Relaxed crystal structures

Ba3ZnO (Pm-3m), relaxed in r2SCAN:
{"group": "Pm-3m", "cell": {"a": 5.465}, "sites": [["Ba", "3c", 0, 0.5, 0.5], ["Zn", "1a", 0, 0, 0], ["O", "1b", 0.5, 0.5, 0.5]]}

Zn2Ni3SbO8 (R-3m), relaxed in r2SCAN:
{"group": "R-3m", "cell": {"a": 5.897, "c": 14.858}, "sites": [["Zn", "6c", 0, 0, 0.3647], ["Ni", "9d", 0.5, 0, 0.5], ["Sb", "3a", 0, 0, 0], ["O", "6c", 0, 0, 0.2325], ["O", "18h", 0.154, 0.846, 0.0824]]}

Zn2VO4 (Imma), relaxed in r2SCAN:
{"group": "Imma", "cell": {"a": 5.903, "b": 5.941, "c": 8.413}, "sites": [["Zn", "4a", 0, 0, 0], ["Zn", "4e", 0, 0.25, 0.6176], ["V", "4c", 0.25, 0.25, 0.25], ["O", "8h", 0, 0.0256, 0.2537], ["O", "8i", 0.2387, 0.25, 0.0274]]}

Zn2VO4 (P4122), relaxed in r2SCAN:
{"group": "P4_122", "cell": {"a": 6, "c": 8.204}, "sites": [["Zn", "4a", 0, 0.2449, 0], ["V", "4b", 0.5, 0.2416, 0], ["Zn", "4c", 0.2507, 0.2507, 0.375], ["O", "8d", 0.9692, 0.7342, 0.2445], ["O", "8d", 0.5118, 0.2667, 0.2305]]}

ZnCr2O4 (Fd-3m), relaxed in r2SCAN:
{"group": "Fd-3m", "origin": 2, "cell": {"a": 8.316}, "sites": [["Zn", "8a", 0.125, 0.125, 0.125], ["Cr", "16d", 0.5, 0.5, 0.5], ["O", "32e", 0.2612, 0.2612, 0.2612]]}

ZnRuO4 (P2/c), relaxed in r2SCAN:
{"group": "P2/c", "cell": {"a": 4.575, "b": 5.546, "c": 5.027, "beta": 92.31}, "sites": [["Zn", "2e", 0, 0.1709, 0.25], ["Ru", "2f", 0.5, 0.6625, 0.25], ["O", "4g", 0.2374, 0.1314, 0.6033], ["O", "4g", 0.2838, 0.3869, 0.0706]]}

Sr2ZnOsO6 (I4/m), relaxed in r2SCAN:
{"group": "I4/m", "cell": {"a": 5.544, "c": 8.029}, "sites": [["Sr", "4d", 0, 0.5, 0.25], ["Zn", "2a", 0, 0, 0], ["Os", "2b", 0, 0, 0.5], ["O", "4e", 0, 0, 0.2598], ["O", "8h", 0.2193, 0.299, 0]]}

Sr2ZnOsO6 (P21/c), relaxed in r2SCAN:
{"group": "P2_1/n", "cell": {"a": 5.615, "b": 5.579, "c": 7.888, "beta": 90.06}, "sites": [["Sr", "4e", 0.9975, 0.5158, 0.2496], ["Zn", "2a", 0, 0, 0], ["Os", "2d", 0, 0, 0.5], ["O", "4e", 0.0505, 0.9956, 0.2595], ["O", "4e", 0.718, 0.7619, 0.0262], ["O", "4e", 0.2392, 0.7205, 0.9734]]}
